Relaxed structures: amorphous Sb36Ge26Te38

A learned potential made each cell by melting and quenching, and DFT then relaxed it at 0 K.

A cell of the glass, with its volume free (26 Ge, 36 Sb and 38 Te atoms), relaxed in r2SCAN+rVV10:
100
Lattice="14.7512 0 0 0 14.7512 0 0 0 14.7512" pbc="T T T"
Te 12.248 11.704 0.05
Sb 9.72 12.992 0.495
Sb 13.193 4.514 0.607
Ge 8.848 4.241 0.682
Ge 0.894 3.44 0.836
Te 2.619 14.692 0.774
Te 6.159 3.646 1.003
Ge 3.149 6.631 1.09
Sb 5.906 6.65 1.092
Te 6.795 14.275 1.107
Sb 14.354 8.929 1.19
Sb 9.195 10.234 1.246
Te 11.051 7.085 1.256
Te 6.361 9.998 1.366
Ge 0.857 12.798 1.503
Sb 13.52 14.539 1.565
Ge 0.871 1.397 2.231
Sb 11.514 2.66 2.323
Ge 4.614 14.258 2.519
Sb 2.401 4.63 2.713
Te 1.956 8.454 2.658
Sb 9.905 5.019 3.089
Ge 12.855 10.725 3.375
Sb 14.542 5.803 3.453
Ge 5.528 3.794 3.662
Te 4.089 11.995 3.687
Ge 1.534 12.47 3.857
Te 12.007 13.402 3.917
Sb 9.161 0.918 4.114
Te 4.467 1.409 4.375
Ge 1.757 2.175 4.506
Te 13.63 3.316 4.514
Te 11.204 8.903 4.653
Te 7.389 7.129 4.77
Sb 6.811 9.916 4.841
Sb 9.458 11.185 4.756
Te 7.89 3.37 4.889
Sb 4.576 6.493 4.903
Sb 0.298 10.358 4.891
Te 7.317 13.788 5.358
Te 1.211 14.423 5.536
Te 14.155 7.163 5.998
Sb 12.861 0.278 6.208
Te 3.296 8.822 6.19
Sb 10.219 1.389 6.83
Ge 4.842 4.656 6.947
Te 10.707 5.072 7.108
Ge 13.411 4.815 7.166
Sb 10 7.763 7.197
Te 2.166 4.74 7.264
Ge 10.184 11.896 7.329
Ge 8.852 13.974 7.487
Te 6.916 10.243 7.598
Sb 14.284 10.829 7.705
Ge 12.463 12.821 7.678
Te 1.945 12.322 8.115
Ge 4.844 8.809 8.247
Te 3.488 1.048 8.452
Sb 6.102 2.094 8.452
Sb 1.275 7.344 8.568
Te 14.096 2.034 8.749
Ge 5.247 6.4 8.748
Te 11.948 8.631 9.068
Ge 7.406 14.617 9.392
Te 7.725 6.979 9.47
Sb 9.744 10.358 9.497
Ge 1.355 3.645 9.734
Te 5.631 12.694 9.685
Te 14.163 5.639 9.885
Ge 12.324 13.602 10.051
Te 10.889 1.08 10.278
Sb 8.932 4.576 10.313
Ge 2.212 10.975 10.352
Sb 0.016 14.675 10.58
Sb 3.244 6.709 10.702
Ge 3.972 14.423 10.673
Sb 4.962 3.334 10.839
Sb 4.291 9.377 10.814
Te 0.139 9.572 10.865
Ge 10.948 11.955 11.278
Sb 8.467 0.606 11.749
Te 10.888 5.769 12
Sb 7.093 11.124 12.054
Te 2.43 12.925 12.159
Sb 7.106 4.192 12.513
Te 5.056 1.085 12.552
Ge 9.074 12.884 12.619
Sb 11.881 9.901 12.671
Sb 12.355 3.004 12.887
Te 6.087 6.792 12.989
Te 14.163 0.724 13.269
Te 2.046 3.694 13.254
Sb 9.106 9.196 13.342
Ge 2.32 6.337 13.473
Te 14.48 6.938 13.824
Te 3.279 9.64 13.942
Ge 9.384 6.475 14.075
Sb 0.769 10.956 14.201
Sb 5.234 11.919 14.287
Sb 10.12 2.019 14.487

A cell of the glass, with its volume free (26 Ge, 36 Sb and 38 Te atoms), relaxed in r2SCAN+rVV10:
100
Lattice="14.7165 0 0 0 14.7165 0 0 0 14.7165" pbc="T T T"
Sb 2.284 0.75 0.058
Te 10.91 10.135 0.082
Ge 11.685 4.121 0.179
Te 14.338 2.117 0.415
Te 9.573 5.941 0.501
Te 8.71 13.444 0.782
Te 2.223 7.683 1.104
Te 9.691 2.434 1.173
Te 6.422 9.747 1.41
Sb 11.732 0.508 1.473
Ge 0.592 5.512 1.476
Te 5.399 1.291 1.781
Te 2.718 3.637 1.901
Sb 3.557 11.962 2.067
Sb 1.33 13.779 2.27
Sb 12.491 7.808 2.376
Te 6.462 5.333 2.54
Sb 14.542 9.886 2.527
Ge 7.325 14.509 2.767
Sb 10.889 12.074 3.143
Ge 4.504 7.174 3.334
Sb 12.511 3.887 3.408
Ge 4.723 3.621 3.774
Te 14.011 1.585 3.967
Sb 14.267 6.085 3.965
Te 6.257 12.416 4.042
Te 10.005 9.544 4.232
Te 3.012 0.093 4.334
Sb 8.817 1.455 4.321
Te 13.467 11.863 4.345
Te 2.787 10.459 4.494
Te 9.301 5.727 4.893
Te 6.283 8.198 5.131
Te 3.396 5.612 5.265
Sb 9.728 13.669 5.364
Sb 1.539 2.25 5.665
Sb 10.945 3.604 5.757
Ge 1.767 12.861 5.969
Sb 6.543 1.883 6.146
Ge 4.84 10.251 6.347
Sb 13.872 8.723 6.509
Ge 11.23 9.205 6.52
Sb 7.567 12.064 6.535
Sb 11.974 0.072 6.684
Sb 5.94 6.05 6.942
Ge 9.935 7.143 7.022
Ge 6.29 14.259 7.542
Te 0.396 0.51 7.625
Te 0.249 4.581 7.634
Te 3.944 12.932 7.648
Te 3.905 2.498 8.012
Sb 14.69 11.088 7.984
Ge 12.404 12.494 7.991
Te 3.084 9.056 8.088
Te 8.39 2.82 8.194
Te 11.455 5.373 8.323
Te 7.905 8.049 8.348
Sb 10.274 10.896 8.377
Ge 13.773 6.779 8.48
Ge 3.858 6.608 8.556
Sb 10.667 1.06 9.168
Ge 2.357 4.603 9.318
Sb 2.052 1.395 9.849
Ge 6.515 0.028 10.001
Sb 2.571 13.295 10.168
Te 12.733 13.742 10.267
Te 8.966 13.839 10.345
Sb 6.49 2.73 10.481
Te 11.629 9.555 10.48
Sb 5.777 10.601 10.597
Sb 13.414 2.817 10.793
Sb 14.092 10.954 10.904
Sb 7.878 6.255 11.061
Ge 13.737 6.832 11.089
Sb 10.86 6.389 11.199
Te 4.715 6.451 11.17
Ge 5.029 13.107 11.233
Te 1.12 8.658 11.346
Te 0.482 4.714 11.914
Sb 8.171 10.884 12.125
Sb 11.091 3.724 12.197
Sb 4.217 8.986 12.516
Te 4.139 2.462 12.605
Ge 8.123 8.314 12.746
Te 0.893 13.947 12.804
Ge 13.676 1.039 12.854
Sb 8.414 2.232 12.879
Ge 7.829 4.834 13.425
Ge 10.43 7.835 13.519
Te 11.583 14.297 13.556
Ge 6.136 1.101 13.944
Sb 4.853 13.448 13.875
Ge 0.5 8.74 14.043
Sb 3.39 4.869 14.068
Ge 6.143 8.075 14.159
Te 2.402 11.066 14.287
Te 13.287 6.794 14.45
Ge 6.97 11.733 14.417
Sb 13.707 10.971 14.624
Ge 5.873 5.631 14.712

A cell of the glass, with its volume free (26 Ge, 36 Sb and 38 Te atoms), relaxed in r2SCAN+rVV10:
100
Lattice="14.7211 0 0 0 14.7211 0 0 0 14.7211" pbc="T T T"
Sb 11.358 5.11 0.044
Te 14.482 11.095 0.117
Te 10.608 13.17 0.226
Te 6.566 10.802 0.463
Ge 13.169 13.368 0.633
Ge 10.237 1 0.785
Sb 13.632 6.838 0.789
Te 3.169 13.011 1.12
Sb 12.387 2.576 1.212
Sb 5.962 13.988 1.726
Sb 1.762 0.811 1.842
Te 4.984 1.977 2.046
Te 9.937 9.79 2.155
Ge 7.359 3.43 2.449
Te 0.992 3.972 2.431
Sb 1.962 8.048 2.376
Ge 14.604 10.088 2.564
Ge 9.138 12.303 2.75
Te 8.62 0.988 2.871
Te 9.881 6.081 2.912
Sb 6.209 9.356 2.886
Sb 14.025 14.417 2.991
Ge 12.361 7.087 3.095
Te 4.7 6.098 3.248
Ge 12.266 9.513 3.312
Te 3.565 10.094 3.491
Sb 11.837 2.335 4.045
Te 0.51 12.115 4.13
Sb 3.223 3.8 4.241
Ge 7.306 11.419 4.332
Ge 14.073 3.717 4.48
Te 10.88 13.045 4.582
Te 5.333 13.255 4.605
Te 2.253 0.74 4.657
Ge 10.478 4.494 4.907
Ge 13.614 6.082 4.923
Ge 6.777 0.85 5.438
Sb 1.16 7.393 5.492
Sb 5.937 6.565 5.743
Sb 12.069 10.725 5.662
Te 8.098 3.833 5.798
Sb 9.868 8.848 6.247
Ge 2.047 4.926 6.385
Sb 0.542 2.683 6.633
Sb 11.733 5.998 6.78
Te 7.538 10.364 6.783
Sb 4.046 10.877 6.831
Ge 14.398 9.002 7.221
Te 8.439 14.295 7.21
Te 4.855 1.937 7.321
Te 4.071 8.088 7.28
Sb 10.94 1.564 7.607
Sb 4.443 4.856 7.657
Te 1.553 13.459 7.692
Ge 1.529 10.785 7.93
Te 12.902 3.766 8.129
Te 12.832 12.779 8.12
Ge 8.877 3.245 8.263
Te 14.611 6.814 8.777
Te 10.833 9.242 8.961
Ge 6.829 2.137 9.142
Sb 7.199 7.076 9.199
Sb 10.389 12.073 9.429
Sb 12.925 0.439 9.601
Sb 5.088 10.798 9.552
Te 4.871 13.611 9.731
Ge 1.072 0.04 9.936
Te 9.232 5.215 9.953
Sb 7.556 14.441 10.026
Ge 2.951 1.836 10.5
Sb 1.452 4.123 10.504
Sb 2.885 6.691 10.461
Te 2.333 10.405 10.455
Ge 8.699 8.771 10.66
Sb 12.472 6.89 10.751
Te 5.566 3.561 10.964
Ge 5.523 6.257 11.181
Te 10.138 1.996 11.515
Te 7.929 11.02 11.578
Te 11.993 11.271 11.623
Sb 14.216 8.791 11.917
Sb 0.892 12.757 11.852
Ge 11.551 14.318 11.864
Te 12.914 4.419 12.325
Ge 1.484 7.154 12.713
Te 9.728 7.58 12.77
Sb 3.532 13.428 12.981
Sb 2.593 1.416 13.156
Te 13.884 0.207 13.258
Sb 0.917 4.576 13.309
Sb 5.035 9.34 13.262
Te 6.914 14.566 13.375
Ge 10.257 10.212 13.57
Ge 8.794 1.631 13.662
Sb 6.262 6.715 13.731
Sb 5.139 2.572 13.893
Ge 12.679 9.048 14.139
Sb 2.432 9.037 14.366
Te 3.92 5.168 14.451
Te 8.08 3.966 14.575

A cell of the glass, with its volume free (26 Ge, 36 Sb and 38 Te atoms), relaxed in r2SCAN+rVV10:
100
Lattice="14.6958 0 0 0 14.6958 0 0 0 14.6958" pbc="T T T"
Sb 0.172 10.952 0.007
Sb 5.391 2.399 0.137
Ge 9.147 9.372 0.368
Te 7.229 7.413 0.54
Sb 14.635 4.817 1.043
Te 11.631 13.475 1.13
Te 3.19 8.368 1.228
Te 1.263 0.046 1.363
Sb 8.472 3.431 1.381
Sb 4.38 4.782 1.418
Te 6.089 13.415 1.532
Ge 5.799 9.353 1.825
Sb 2.391 11.071 1.844
Sb 11.196 6.011 1.913
Sb 12.751 10.418 1.859
Te 11.16 3.072 2.193
Ge 4.9 1.086 2.452
Ge 8.526 6.129 2.62
Ge 13.673 0.066 2.826
Te 8.689 10.436 2.758
Te 2.765 3.307 3.323
Sb 1.289 5.842 3.361
Te 7.276 1.973 3.499
Sb 14.132 8.413 3.486
Sb 10.668 0.503 4.027
Ge 6.436 4.92 4.221
Ge 8.652 8.14 4.24
Te 14.323 12.578 4.358
Sb 11.87 6.995 4.543
Te 6.027 7.711 4.534
Te 3.427 13.137 4.894
Sb 11.503 12.43 4.959
Sb 13.799 4.881 5.055
Te 2.957 8.97 5.206
Te 0.658 1.762 5.465
Te 8.561 13.926 5.639
Te 6.521 11.119 5.697
Te 8.566 4.895 5.906
Te 11.168 2.361 6.192
Sb 4.284 4.266 6.207
Sb 0.118 9.366 6.151
Sb 9.304 10.182 6.215
Sb 4.936 0.343 6.426
Ge 1.298 13.906 6.389
Ge 2.869 6.606 6.463
Ge 13.205 0.818 7.044
Te 0.277 6.487 7.111
Ge 5.006 9.219 7.137
Ge 1.986 3.074 7.538
Te 11.941 9.179 7.534
Ge 5.855 12.787 7.647
Sb 7.684 6.954 7.7
Sb 11.574 13.078 7.784
Sb 9.346 0.644 8.001
Te 6.973 2.311 8.295
Te 3.552 11.47 8.302
Te 3.049 0.763 8.534
Sb 11.856 6.536 8.496
Te 14.11 12.251 8.562
Sb 5.485 5.263 8.728
Te 3.483 7.285 8.953
Sb 9.758 10.991 8.991
Te 13.498 2.488 9.166
Te 7.736 13.053 9.5
Sb 9.407 5.663 9.662
Te 7.125 9.228 10.12
Sb 10.795 2.286 10.476
Te 0.264 9.053 10.503
Te 1.048 4.905 10.797
Ge 12.747 7.609 10.764
Ge 6.344 1.838 10.856
Sb 4.086 3.259 10.954
Te 3.553 11.266 11.066
Ge 13.624 11.549 11.124
Sb 0.486 1.557 11.441
Te 11.14 14.294 11.483
Sb 8.827 7.457 11.803
Te 0.949 13.361 11.818
Sb 4.933 8.951 11.891
Sb 11.077 9.329 11.928
Ge 13.612 5.751 12.113
Te 5.404 14.411 12.12
Te 8.261 2.973 12.25
Ge 12.122 3.816 12.383
Te 5.143 5.505 12.354
Ge 2.578 5.972 12.698
Sb 1.658 8.439 13.209
Sb 2.924 1.945 13.395
Te 8.055 11.437 13.362
Te 10.32 5.259 13.55
Ge 11.208 0.602 13.94
Sb 13.478 2.076 13.898
Ge 7.329 14.002 13.904
Ge 5.657 10.408 14.117
Ge 14.248 6.962 14.196
Ge 8.81 1.341 14.301
Ge 14.306 13.605 14.266
Ge 2.283 4.35 14.502
Sb 3.92 12.513 14.537
Sb 11.858 8.329 14.656

A cell of the glass, with its volume free (26 Ge, 36 Sb and 38 Te atoms), relaxed in r2SCAN+rVV10:
100
Lattice="14.6843 0 0 0 14.6843 0 0 0 14.6843" pbc="T T T"
Sb 12.892 11.684 0.05
Te 14.351 9.224 0.1
Te 13.476 1.252 0.225
Te 3.469 2.626 0.342
Te 4.425 13.083 0.323
Te 4.3 9.551 0.398
Te 1.457 6.116 0.714
Te 8.147 11.602 0.995
Te 9.75 3.094 1.448
Sb 11.543 5.512 1.503
Ge 8.114 7.703 1.451
Ge 5.749 3.013 1.744
Sb 0.263 12.878 1.828
Ge 6.559 9.631 1.86
Sb 10.758 13.91 1.922
Sb 10.911 10.147 2.001
Sb 1.457 10.341 2.549
Sb 14.215 1.662 2.893
Sb 2.923 14.613 2.949
Te 13.552 4.416 3.239
Te 8.453 5.914 3.327
Sb 8.249 13.375 3.3
Te 12.673 8.041 3.435
Ge 1.581 6.438 3.458
Sb 3.857 11.954 3.522
Te 5.468 1.102 3.556
Ge 4.886 4.652 3.568
Te 4.271 7.294 3.59
Ge 11.899 0.656 3.853
Ge 9.239 9.649 4.153
Te 2.406 3.883 4.262
Te 6.642 10.12 4.462
Sb 14.497 10.422 5.011
Ge 9.833 11.951 5.028
Sb 12.389 12.992 5.035
Sb 10.884 2.641 5.32
Ge 9.131 7.472 5.336
Ge 2.14 11.782 5.551
Te 8.508 1.166 5.682
Te 1.772 14.533 5.741
Sb 11.641 6.667 5.765
Te 6.259 4.261 5.864
Sb 1.206 8.135 6.136
Ge 4.819 7.823 6.198
Ge 4.227 1.104 6.649
Te 5.549 13.262 6.634
Ge 3.665 3.852 6.75
Sb 7.198 6.873 7.159
Te 14.405 3.467 7.316
Sb 3.259 9.836 7.263
Ge 9.035 11.863 7.367
Sb 11.895 9.005 7.453
Ge 12.366 13.813 7.569
Sb 11.805 1.766 7.929
Te 3.379 6.252 7.904
Te 7.402 9.871 7.936
Te 9.764 4.838 8.111
Ge 7.472 13.443 8.414
Sb 8.933 0.984 8.451
Ge 3.438 13.153 8.543
Sb 14.38 8.161 8.563
Sb 14.673 14.004 8.917
Ge 13.836 5.533 8.963
Sb 11.169 11.804 8.958
Te 0.654 11.232 9.167
Te 3.847 1.046 9.357
Sb 7.666 3.428 9.619
Ge 0.703 2.48 9.744
Sb 10.462 8.101 9.823
Sb 11.483 5.368 10.344
Sb 4.788 8.991 10.295
Ge 8.583 10.441 10.606
Te 5.951 5.902 10.656
Te 1.071 5.101 10.769
Te 4.409 11.871 10.824
Sb 7.085 12.782 10.976
Te 12.985 2.332 11.179
Te 10.603 13.627 11.182
Ge 14.015 11.191 11.501
Sb 13.467 13.856 11.647
Sb 6.118 1.131 11.761
Sb 2.302 8.461 11.753
Sb 12.15 9.261 11.905
Te 9.198 3.537 11.954
Ge 8.053 6.727 12.227
Te 6.877 9.283 12.325
Te 1.789 14.562 12.439
Te 4.794 3.897 12.48
Sb 10.193 11.211 12.83
Ge 1.198 10.56 13.064
Sb 14.603 3.546 13.224
Ge 4.122 0.525 13.507
Te 12.674 5.586 13.571
Sb 3.668 7.026 13.874
Te 7.457 0.46 14.255
Sb 10.46 1.013 14.342
Ge 1.855 12.677 14.321
Ge 7.502 3.329 14.371
Te 6.779 6.138 14.568
Te 10.178 8.328 14.59
